Relaxed crystal structures

Lu2Pt2Pb (P4/mbm), relaxed in r2SCAN:
{"group": "P4/mbm", "cell": {"a": 7.814, "c": 3.495}, "sites": [["Lu", "4g", 0.1661, 0.6661, 0], ["Pb", "2b", 0, 0, 0.5], ["Pt", "4h", 0.3712, 0.8712, 0.5]]}

La2Ru2Cd (P4/mbm), relaxed in r2SCAN:
{"group": "P4/mbm", "cell": {"a": 7.344, "c": 4.349}, "sites": [["La", "4g", 0.1823, 0.6823, 0], ["Cd", "2b", 0, 0, 0.5], ["Ru", "4h", 0.3826, 0.8826, 0.5]]}

La2LuSi2 (P4/mbm), relaxed in r2SCAN:
{"group": "P4/mbm", "cell": {"a": 7.588, "c": 4.573}, "sites": [["La", "4g", 0.1772, 0.6772, 0], ["Lu", "2b", 0, 0, 0.5], ["Si", "4h", 0.385, 0.885, 0.5]]}

La2LuGe2 (P4/mbm), relaxed in r2SCAN:
{"group": "P4/mbm", "cell": {"a": 7.701, "c": 4.557}, "sites": [["La", "4g", 0.1743, 0.6743, 0], ["Lu", "2b", 0, 0, 0.5], ["Ge", "4h", 0.3766, 0.8766, 0.5]]}

La2MgGa2 (P4/mbm), relaxed in r2SCAN:
{"group": "P4/mbm", "cell": {"a": 7.691, "c": 4.591}, "sites": [["La", "4g", 0.1748, 0.6748, 0], ["Mg", "2b", 0, 0, 0.5], ["Ga", "4h", 0.3785, 0.8785, 0.5]]}

La2CdGa2 (P4/mbm), relaxed in r2SCAN:
{"group": "P4/mbm", "cell": {"a": 7.471, "c": 4.716}, "sites": [["La", "4g", 0.1728, 0.6728, 0], ["Cd", "2b", 0, 0, 0.5], ["Ga", "4h", 0.3737, 0.8737, 0.5]]}
